Relaxed crystal structures

Ti2FeRhSb2 (R3m), relaxed in r2SCAN:
{"group": "R3m", "cell": {"a": 4.254, "c": 21.152}, "sites": [["Ti", "3a", 0, 0, 0], ["Ti", "3a", 0, 0, 0.4957], ["Fe", "3a", 0, 0, 0.1232], ["Rh", "3a", 0, 0, 0.6246], ["Sb", "3a", 0, 0, 0.2437], ["Sb", "3a", 0, 0, 0.7497]]}

LaFeSb2 (P4/nmm), relaxed in PBE:
{"group": "P4/nmm", "origin": 2, "cell": {"a": 4.354, "c": 10.593}, "sites": [["La", "2c", 0.25, 0.25, 0.2442], ["Fe", "2b", 0.75, 0.25, 0.5], ["Sb", "2a", 0.75, 0.25, 0], ["Sb", "2c", 0.25, 0.25, 0.6395]]}

Ba2Mn3FeSb4 (Cmme), relaxed in r2SCAN:
{"group": "Cmme", "cell": {"a": 14.553, "b": 6.221, "c": 12.205}, "sites": [["Ba", "4g", 0, 0.25, 0.1255], ["Ba", "4g", 0, 0.25, 0.6263], ["Fe", "4a", 0.25, 0, 0], ["Mn", "4b", 0.25, 0, 0.5], ["Mn", "8l", 0.25, 0, 0.2414], ["Sb", "8n", 0.3641, 0.25, 0.1163], ["Sb", "8n", 0.3622, 0.25, 0.6282]]}

Cs2Mn3FeSb4 (Cmme), relaxed in r2SCAN:
{"group": "Cmme", "cell": {"a": 16.392, "b": 6.147, "c": 12.39}, "sites": [["Cs", "4g", 0, 0.25, 0.127], ["Cs", "4g", 0, 0.25, 0.6257], ["Fe", "4a", 0.25, 0, 0], ["Mn", "4b", 0.25, 0, 0.5], ["Mn", "8l", 0.25, 0, 0.2482], ["Sb", "8n", 0.346, 0.25, 0.1138], ["Sb", "8n", 0.35, 0.25, 0.627]]}

K2Mn3FeSb4 (Cmme), relaxed in r2SCAN:
{"group": "Cmme", "cell": {"a": 13.863, "b": 6.274, "c": 12.636}, "sites": [["K", "4g", 0, 0.25, 0.1272], ["K", "4g", 0, 0.25, 0.6253], ["Fe", "4a", 0.25, 0, 0], ["Mn", "4b", 0.25, 0, 0.5], ["Mn", "8l", 0.25, 0, 0.2488], ["Sb", "8n", 0.357, 0.25, 0.1145], ["Sb", "8n", 0.363, 0.25, 0.6262]]}

Cs3Mn4Fe2Sb6 (C2/m), relaxed in r2SCAN:
{"group": "C2/m", "cell": {"a": 18.492, "b": 6.12, "c": 8.78, "beta": 110.6}, "sites": [["Cs", "2c", 0, 0, 0.5], ["Cs", "4i", 0.3315, 0, 0.4955], ["Fe", "4g", 0, 0.2502, 0], ["Mn", "8j", 0.1664, 0.2503, -0.0009], ["Sb", "4i", 0.1082, 0, 0.1915], ["Sb", "4i", 0.4564, 0, 0.193], ["Sb", "4i", 0.7835, 0, 0.2025]]}

CsMnFeSb2 (Cmmm), relaxed in r2SCAN:
{"group": "Cmmm", "cell": {"a": 16.698, "b": 6.058, "c": 11.996}, "sites": [["Cs", "2a", 0, 0, 0], ["Cs", "2d", 0, 0, 0.5], ["Cs", "4l", 0, 0.5, 0.2525], ["Fe", "8m", 0.25, 0.25, 0.1068], ["Mn", "8m", 0.25, 0.25, 0.3701], ["Sb", "4g", 0.3519, 0, 0], ["Sb", "4h", 0.3499, 0, 0.5], ["Sb", "8o", 0.1561, 0, 0.2303]]}

Cs3Mn4Fe2Sb6 (C2/m), relaxed in r2SCAN:
{"group": "C2/m", "cell": {"a": 16.72, "b": 4.407, "c": 13.211, "beta": 105.31}, "sites": [["Cs", "2b", 0, 0.5, 0], ["Cs", "4i", 0.5018, 0, 0.3357], ["Fe", "4i", 0.2541, 0, 0.7515], ["Mn", "4i", 0.2467, 0, 0.0846], ["Mn", "4i", 0.2466, 0, 0.4132], ["Sb", "4i", 0.1491, 0, 0.2163], ["Sb", "4i", 0.1553, 0, 0.8776], ["Sb", "4i", 0.1553, 0, 0.5594]]}

Rb3Mn4Fe2Sb6 (C2/m), relaxed in r2SCAN:
{"group": "C2/m", "cell": {"a": 6.126, "b": 18.399, "c": 8.367, "beta": 111.39}, "sites": [["Rb", "2c", 0, 0, 0.5], ["Rb", "4h", 0, 0.3323, 0.5], ["Fe", "4g", 0, 0.0832, 0], ["Mn", "4g", 0, 0.2506, 0], ["Mn", "4g", 0, 0.4172, 0], ["Sb", "4i", 0.3311, 0, 0.203], ["Sb", "8j", 0.3639, 0.3371, 0.2075]]}
